Relaxed structures from a DFT study of the aqueous cleavage of the B-O bond of B(OH)2-OSi(OH)3 (a cluster model of borosilicate glass) by HF with H3PO4; 3 further explicit waters, its parts already together

They can include metastable forms and fragments. Learned potentials proposed many of the starting structures.

The reactants' complex (1 B, 1 F, 15 H, 13 O, 1 P and 1 Si atoms, singlet), relaxed in B3LYP-D4 in a continuum of water:
32
pbc="F F F"
O 0.177 1.439 2.756
Si -1.082 0.675 2.075
O -0.827 -0.942 1.949
O -2.407 0.819 3.01
O -1.412 1.251 0.589
B -1.019 1.591 -0.672
O 0.24 2.015 -1.003
O -1.972 1.49 -1.661
F 1.657 -1.83 1.994
O 2.321 -0.74 -0.022
P 1.94 -1.131 -1.442
O 3.159 -1.861 -2.164
O 1.787 0.191 -2.307
O 0.769 -2.054 -1.586
O 2.09 1.777 0.915
O -1.371 -2.219 -0.282
O -3.189 -0.996 -1.597
H 0.967 1.619 2.184
H 0.09 -1.288 2.089
H -2.815 1.69 3.128
H 0.886 2.084 -0.252
H -1.654 1.756 -2.538
H -4.031 -0.952 -1.117
H 1.958 -1.398 1.1
H 4.01 -1.394 -2.101
H 1.191 0.88 -1.913
H 2.346 0.881 0.581
H 2.898 2.31 0.965
H -2.12 -1.733 -0.797
H -0.486 -2.126 -0.818
H -1.232 -1.738 0.591
H -2.87 -0.066 -1.656

The products' complex (1 B, 1 F, 15 H, 13 O, 1 P and 1 Si atoms, singlet), relaxed in B3LYP-D4 in a continuum of water:
32
pbc="F F F"
O -0.708 2.014 1.837
Si 0.863 2.015 1.393
O 0.949 1.7 -0.221
O 1.525 3.477 1.723
O 1.772 0.967 2.244
B 1.413 -1.66 -1.662
O 2.023 -0.57 -0.947
O 0.608 -2.498 -0.799
F 2.372 -2.433 -2.367
O -1.812 -0.462 -2.139
P -2.186 0.707 -1.257
O -1.275 1.962 -1.58
O -2.183 0.426 0.229
O -3.653 1.208 -1.619
O 0.499 -1.06 -2.733
O 0.453 -1.254 3.139
O -1.002 -1.697 0.988
H -1.322 1.459 1.292
H 0.9 -0.345 -3.255
H -3.831 1.293 -2.572
H -0.347 -1.994 0.244
H 0.282 -3.3 -1.235
H 1.019 -2.015 3.35
H 2.634 -0.879 -0.263
H -0.378 1.916 -1.124
H 1.358 0.829 -0.514
H -0.468 -1.515 1.823
H -0.494 -0.774 -2.447
H 1.337 0.154 2.596
H 1.194 4.251 1.243
H -1.478 -0.832 0.69
H -0.066 -1.088 3.943

An intermediate (1 B, 1 F, 15 H, 13 O, 1 P and 1 Si atoms, singlet), relaxed in B3LYP-D4 in a continuum of water:
32
pbc="F F F"
O 1.02 -4.511 1.514
Si 0.589 -2.962 1.237
O -1.04 -2.729 1.465
O 1.304 -1.992 2.337
O 1.019 -2.661 -0.283
B 0.899 -1.646 -1.287
O 1.623 -0.379 -0.82
O -0.475 -1.243 -1.578
F 1.572 -2.05 -2.461
O -1.565 0.607 -0.196
P -1.053 0.691 1.291
O -1.886 -0.309 2.171
O -1.51 2.065 1.839
O 0.422 0.419 1.358
O -0.682 2.821 -1.736
O 1.585 1.518 -2.531
O -0.546 4.103 0.677
H 0.815 -4.905 2.376
H -1.66 -3.134 0.837
H 1.105 -1.037 2.209
H 1.225 0.002 0.025
H -1.06 -2.003 -1.713
H -1.152 -0.157 -0.757
H 0.79 2.064 -2.303
H -1.655 -1.267 1.984
H -1.092 2.907 1.396
H -1.157 2.066 -1.329
H 0.377 4.27 0.925
H 2.345 2.114 -2.45
H 1.634 0.381 -1.517
H -1.274 3.171 -2.42
H -0.517 3.786 -0.26

An intermediate (1 B, 1 F, 15 H, 13 O, 1 P and 1 Si atoms, singlet), relaxed in B3LYP-D4 in a continuum of water:
32
pbc="F F F"
O 2.224 -0.933 1.8
Si 0.587 -0.978 1.635
O 0.112 -2.267 0.751
O -0.054 -1.194 3.113
O 0.139 0.435 0.95
B -1.141 1.094 0.722
O -2.263 0.16 0.529
O -1 1.91 -0.486
F -1.45 1.948 1.848
O -0.548 0.564 -2.584
P -0.865 -0.956 -2.462
O -1.19 -1.468 -3.917
O 0.29 -1.766 -1.949
O -2.164 -1.144 -1.628
O 2.608 -0.77 -1.72
O 2.182 1.393 -0.578
O -0.652 1.117 4.372
H 2.767 -0.923 0.997
H 0.185 -2.19 -0.228
H -2.22 -0.642 -0.711
H -2.497 -0.349 1.32
H -1.789 2.449 -0.642
H 1.858 2.065 -1.198
H -0.718 1.141 -1.732
H -1.923 -1.017 -4.372
H 3.025 -0.651 -2.591
H 0.121 1.612 4.685
H 1.675 -1.193 -1.865
H 1.408 1.17 0.001
H -0.229 -0.384 3.66
H -0.933 1.575 3.554
H 2.455 0.192 -1.274

An intermediate (1 B, 1 F, 15 H, 13 O, 1 P and 1 Si atoms, singlet), relaxed in B3LYP-D4 in a continuum of water:
32
pbc="F F F"
O 0.892 2.211 1.668
Si 1.51 1.322 0.478
O 0.648 1.575 -0.89
O 3.08 1.717 0.342
O 1.386 -0.298 0.911
B 1.888 -1.522 0.03
O 0.709 -2.29 -0.339
O 2.609 -0.991 -1.064
F 2.718 -2.258 0.898
O -1.329 -1.226 -1.349
P -2.292 -0.256 -0.604
O -1.966 1.207 -1.082
O -2.323 -0.406 0.877
O -3.738 -0.52 -1.177
O 0.773 -0.085 -2.974
O -0.317 -1.07 2.536
O -1.709 2.032 2.166
H -0.088 2.164 1.873
H -0.093 -0.503 -2.812
H -3.843 -0.423 -2.14
H 0.425 -2.885 0.372
H 2.061 -0.842 -1.858
H -1.125 -0.896 1.988
H -0.494 -1.639 -0.869
H -1.001 1.461 -0.981
H 0.819 1.048 -1.719
H -1.891 1.939 3.114
H 0.783 0.183 -3.906
H 0.69 -0.591 1.662
H 3.626 1.15 -0.226
H -2.009 1.187 1.763
H -0.399 -0.495 3.314

A reactant or product on its own (1 F, 10 H, 7 O and 1 P atoms, singlet), relaxed in B3LYP-D4 in a continuum of water:
19
pbc="F F F"
F -0.623 1.092 -3.763
O -2.58 0.443 -1.877
O 0.352 -1.978 1.867
O 1.468 0.371 2.836
O 1 1.107 -1.953
P 0.686 0.638 -0.569
O 0.884 -0.921 -0.499
O -0.773 0.963 -0.095
O 1.62 1.329 0.468
H 0.062 1.101 -3.026
H -2.06 0.6 -2.692
H -2.843 -0.49 -1.918
H 0.804 -2.815 2.069
H -0.59 -2.147 2.032
H 1.035 -0.495 2.655
H 0.847 0.859 3.401
H 0.662 -1.359 0.379
H -1.513 0.716 -0.753
H 1.561 0.986 1.438
